Relaxed structures: I-42d CuAlS2(110) on P21/m PbTi3O7(100)

2 cells of CuAlS2(110) on 2 of PbTi3O7(100), with [1-10] along [010]; the film is strained by +2.6% and +2.1% in the plane and −1.9% along its normal. The learned potential PET-MAD placed the film on the substrate, for up to three pairs of terminations. DFT then relaxed up to 6 Å on each side of the interface, with the rest of the substrate held and the rest of the film rigid, and the same atoms of each slab alone.

The interface (20 Al, 20 Cu, 84 O, 12 Pb, 40 S and 36 Ti atoms), relaxed in r2SCAN+rVV10:
212
Lattice="7.6159 0 0 0 10.7219 0 0 0 51.2" pbc="T T F"
Pb 2.676 4.617 6.75
Pb 6.484 4.617 6.75
O 1.058 6.358 7.095
O 4.866 6.358 7.095
O 0.904 3.631 7.751
O 4.712 3.631 7.751
O 0.967 9.135 8.188
O 4.775 9.135 8.188
O 2.85 0.628 8.314
O 6.658 0.628 8.314
Ti 0.983 7.157 8.643
Ti 4.791 7.157 8.643
Ti 2.87 9.646 8.556
Ti 6.678 9.646 8.556
O 2.878 7.548 9.009
O 6.686 7.548 9.009
Ti 0.921 3.531 9.576
Ti 4.729 3.531 9.576
O 0.952 5.494 9.634
O 4.76 5.494 9.634
O 2.834 3.2 9.719
O 6.642 3.2 9.719
O 0.935 1.581 10.071
O 4.743 1.581 10.071
Ti 2.84 1.295 10.212
Ti 6.648 1.295 10.212
O 2.861 9.925 10.395
O 6.669 9.925 10.395
O 0.963 7.807 10.941
O 4.771 7.807 10.941
Ti 2.865 8.136 11.257
Ti 6.673 8.136 11.257
O 0.942 3.971 11.601
O 4.75 3.971 11.601
Ti 0.963 5.779 11.574
Ti 4.771 5.779 11.574
O 2.862 6.202 11.591
O 6.67 6.202 11.591
O 2.846 1.447 12.073
O 6.654 1.447 12.073
O 2.856 8.655 12.933
O 6.664 8.655 12.933
Pb 0.952 0.259 13.176
Pb 4.76 0.259 13.176
Pb 2.856 3.487 13.267
Pb 6.664 3.487 13.267
O 0.952 5.813 13.51
O 4.76 5.813 13.51
O 0.952 2.308 14.306
O 4.76 2.308 14.306
O 2.856 10.488 14.847
O 6.664 10.488 14.847
O 0.952 8.257 14.892
O 4.76 8.257 14.892
Ti 2.856 8.668 14.872
Ti 6.664 8.668 14.872
Ti 0.952 6.254 15.224
Ti 4.76 6.254 15.224
O 2.856 6.673 15.546
O 6.664 6.673 15.546
O 0.952 4.526 16.047
O 4.76 4.526 16.047
Ti 0.952 2.537 16.146
Ti 4.76 2.537 16.146
O 2.856 2.223 16.31
O 6.664 2.223 16.31
O 0.952 0.587 16.651
O 4.76 0.587 16.651
Ti 2.856 0.273 16.815
Ti 6.664 0.273 16.815
O 2.856 9.005 16.914
O 6.664 9.005 16.914
O 0.952 6.858 17.415
O 4.76 6.858 17.415
Ti 2.856 7.278 17.737
Ti 6.664 7.278 17.737
O 0.952 3.043 18.114
O 4.76 3.043 18.114
Ti 0.952 4.864 18.089
Ti 4.76 4.864 18.089
O 2.856 5.274 18.069
O 6.664 5.274 18.069
O 2.856 0.502 18.655
O 6.664 0.502 18.655
O 2.856 7.719 19.451
O 6.664 7.719 19.451
Pb 0.952 10.045 19.694
Pb 4.76 10.045 19.694
Pb 2.856 2.55 19.785
Pb 6.664 2.55 19.785
O 0.952 4.876 20.028
O 4.76 4.876 20.028
O 0.954 1.368 20.819
O 4.757 1.367 20.827
O 0.953 7.333 21.397
O 4.759 7.339 21.396
Ti 2.852 7.745 21.399
Ti 6.668 7.761 21.405
O 2.845 9.55 21.389
O 6.67 9.566 21.371
Ti 0.946 5.381 21.716
Ti 4.767 5.397 21.708
O 2.858 5.738 22.038
O 6.664 5.729 22.005
O 0.954 3.6 22.569
O 4.756 3.599 22.555
Ti 0.945 1.531 22.654
Ti 4.757 1.521 22.668
O 2.854 1.236 22.796
O 6.663 1.252 22.794
O 4.756 10.366 23.25
O 0.949 10.378 23.278
O 2.853 8.046 23.413
O 6.667 8.072 23.387
Ti 2.855 9.982 23.405
Ti 6.658 9.977 23.414
O 0.975 5.917 23.932
O 4.741 5.935 23.948
Ti 2.858 6.353 24.343
Ti 0.944 3.911 24.434
Ti 4.767 3.9 24.393
Ti 6.67 6.373 24.376
O 0.965 2.14 24.595
O 4.749 2.149 24.623
O 6.663 4.332 24.678
O 2.863 4.354 24.704
O 2.859 10.267 25.213
O 6.645 10.293 25.21
O 2.822 6.844 26.031
O 6.712 6.836 25.974
Pb 0.951 0.435 26.15
Pb 4.743 0.354 26.271
S 1.023 3.628 27.394
Al 2.907 7.612 27.578
S 4.884 3.636 27.701
Cu 6.648 7.546 27.763
S 0.969 8.771 27.846
S 4.76 8.779 27.816
Cu 2.867 2.632 28.15
Al 6.871 2.829 28.423
S 6.726 0.802 29.427
Cu 0.901 4.753 29.38
S 2.802 6.191 29.435
S 2.86 0.846 29.55
Al 4.692 4.987 29.515
S 6.648 6.152 29.566
Al 1.008 10.183 29.564
Cu 4.733 10.211 29.564
Cu 6.662 2.234 31.255
S 4.744 3.553 31.324
Cu 2.873 7.551 31.303
Al 6.691 7.563 31.344
Al 2.896 2.216 31.368
S 1.016 3.514 31.379
S 0.947 8.873 31.397
S 4.811 8.862 31.417
S 2.91 0.845 33.167
S 6.656 0.86 33.214
Al 0.98 4.905 33.19
Cu 4.779 4.916 33.197
S 2.848 6.221 33.214
S 6.718 6.206 33.167
Cu 0.971 10.277 33.197
Al 4.788 10.266 33.19
Cu 2.875 2.234 35.014
Al 6.691 2.225 35.026
S 0.945 3.54 35.003
S 4.814 3.527 35.049
Al 2.883 7.586 35.026
Cu 6.683 7.595 35.014
S 1.006 8.888 35.049
S 4.753 8.901 35.003
S 6.718 0.845 36.828
S 2.91 6.206 36.828
S 2.848 0.86 36.875
Cu 0.971 4.916 36.859
Al 4.788 4.905 36.852
S 6.656 6.221 36.875
Al 0.98 10.266 36.852
Cu 4.779 10.277 36.859
Al 2.883 2.225 38.688
Cu 6.683 2.234 38.675
S 1.006 3.527 38.71
S 4.753 3.54 38.664
Cu 2.875 7.595 38.675
Al 6.691 7.586 38.688
S 0.945 8.901 38.664
S 4.814 8.888 38.71
S 2.914 0.814 40.476
S 6.657 0.858 40.514
Al 0.997 4.879 40.528
S 2.849 6.219 40.514
S 6.722 6.175 40.476
Al 4.805 10.24 40.528
Cu 4.77 4.916 40.613
Cu 0.962 10.277 40.613
S 0.956 3.466 42.303
S 4.764 8.826 42.303
Al 6.641 2.235 42.351
S 4.715 3.44 42.389
Al 2.833 7.596 42.351
S 0.907 8.801 42.389
Cu 2.749 1.919 42.498
Cu 6.557 7.28 42.498
Al 4.91 5.347 43.546
Al 1.102 10.708 43.546
Cu 0.909 5.279 43.631
Cu 4.717 10.64 43.631
S 6.743 0.868 44.122
S 2.935 6.229 44.122
S 2.867 0.814 44.467
S 6.675 6.175 44.467

The strained slab of I-42d CuAlS2(110) alone (20 Al, 20 Cu and 40 S atoms), relaxed in r2SCAN+rVV10:
80
Lattice="7.6159 0 0 0 10.7219 0 0 0 30.24" pbc="T T F"
S 0.968 3.545 6.584
S 4.776 8.906 6.584
S 4.829 3.578 6.906
S 1.021 8.939 6.906
Cu 2.809 2.613 7.389
Cu 6.617 7.974 7.389
Al 6.809 2.689 7.472
Al 3.001 8.05 7.472
Cu 0.86 4.675 8.547
Cu 4.668 10.036 8.547
S 2.85 0.817 8.749
S 6.624 0.794 8.66
Al 4.737 4.93 8.689
S 2.816 6.155 8.66
S 6.658 6.178 8.749
Al 0.929 10.291 8.689
Al 2.886 2.224 10.533
Cu 6.657 2.244 10.467
S 4.737 3.566 10.534
Cu 2.849 7.605 10.467
Al 6.694 7.585 10.534
S 0.929 8.927 10.534
S 1.003 3.528 10.573
S 4.811 8.889 10.573
S 2.899 0.868 12.348
S 6.707 6.229 12.348
S 6.645 0.883 12.395
Al 0.968 4.928 12.371
Cu 4.768 4.939 12.378
S 2.837 6.244 12.395
Cu 0.96 10.3 12.378
Al 4.776 10.289 12.371
Al 6.679 2.248 14.207
Cu 2.863 2.257 14.195
S 4.803 3.55 14.23
S 0.933 3.563 14.184
Al 2.871 7.609 14.207
Cu 6.671 7.618 14.195
S 0.995 8.911 14.23
S 4.741 8.924 14.184
S 6.707 0.868 16.009
Cu 0.96 4.939 16.04
Al 4.776 4.928 16.033
S 2.899 6.229 16.009
Al 0.968 10.289 16.033
Cu 4.768 10.3 16.04
S 2.837 0.883 16.056
S 6.645 6.244 16.056
S 4.741 3.563 17.845
S 0.933 8.924 17.845
Al 2.871 2.248 17.869
Cu 6.671 2.257 17.856
S 0.995 3.55 17.891
Cu 2.863 7.618 17.856
Al 6.679 7.609 17.869
S 4.803 8.911 17.891
S 2.903 0.837 19.657
S 6.646 0.881 19.695
Al 0.986 4.902 19.709
S 2.838 6.242 19.695
S 6.711 6.198 19.657
Al 4.794 10.263 19.709
Cu 4.759 4.939 19.794
Cu 0.951 10.3 19.794
Al 6.63 2.258 21.532
S 0.945 3.489 21.484
Al 2.822 7.619 21.532
S 4.753 8.85 21.484
S 4.704 3.463 21.57
S 0.896 8.824 21.57
Cu 2.738 1.942 21.679
Cu 6.546 7.303 21.679
Al 1.091 0.009 22.727
Al 4.899 5.37 22.727
Cu 0.897 5.303 22.812
Cu 4.705 10.663 22.812
S 6.732 0.891 23.303
S 2.924 6.253 23.303
S 2.855 0.837 23.648
S 6.663 6.198 23.648
